Computed properties of PdCuBiSeS (Cmc21)

PdCuBiSeS was derived from PdCuAsSe2 (Cmc21; itself a constructed crystal) by replacing 50% of the Se by S in an ordered pattern, then replacing As by Bi.

r2SCAN: meta-GGA DFT (VASP), gave the structure
PBEsol: plane-wave DFT (VASP), relaxed for itself
SevenNet-0: machine-learned potential, relaxed for itself
BEEF-vdW: plane-wave DFT (VASP), relaxed for itself

Computing times, on virtual CPUs of a shared AMD EPYC server
Method | k-points | One run
r2SCAN (VASP) | 8×5×8 | not given
r2SCAN (GPAW) | 8×5×8 | 13 min on 8 CPUs
PBEsol (VASP) | 8×5×8 | not given
BEEF-vdW (VASP) | 8×5×8 | not given
SevenNet-0 | n/a | under 1 s on 1 CPU
PBEsol+DMFT (w2dynamics) | 10×6×10 | not given
One run is the wall time to compute the 10-atom cell from scratch, at fixed geometry with those k-points, plus any analysis of its bands, orbitals and charges, which differs between methods. DMFT's k-points and times are for primitive cells, which can have fewer atoms, and one run covers its bands and all the iterations of its loop.

The formation energy's elemental references include the S8 molecule. BEEF-vdW is a GGA with nonlocal correlation for dispersion forces, fitted with surface chemistry in mind. The density of states is a broadened average over interpolated bands, and can be 20% or more from the value at the Fermi level itself.

Orthorhombic, Cmc21 (No. 36), with a = 4.025 Å, b = 16.329 Å, c = 6.392 Å
Cu 4a (0, 0.0612, 0.985)
Bi 4a (0, 0.7354, 0.119)
Se 4a (0, 0.0761, 0.358)
S 4a (0, 0.3901, 0.360)
Pd 4a (0, 0.3385, 0.001)

At 0 K, SevenNet-0 finds no imaginary vibration in a supercell of 40 atoms.

Property | r2SCAN | PBEsol | SevenNet-0 | BEEF-vdW
Formation energy (eV/atom) | −0.319 | −0.289 | −0.302 | −0.250
Volume per atom (Å³) | 21.00 | 20.39 | 21.46 | 22.13
Bulk modulus (GPa) | n/a | n/a | 64 | n/a
Density of states at E_F (states/eV per atom) | 0.56 | 0.55 | n/a | 0.63

It has no band gap in r2SCAN. Dynamical mean-field theory (PBEsol+DMFT in w2dynamics; U = 5.1 eV and J = 0.7 eV on Pd d; a static U of 3 eV on S p and 3 eV on Se p) describes the paramagnet at 600 K. Such results depend on U and J, and some true Mott insulators stay metals. The paramagnet is a Fermi liquid. It has a mass enhancement of 1.0 and no large unscreened d moment.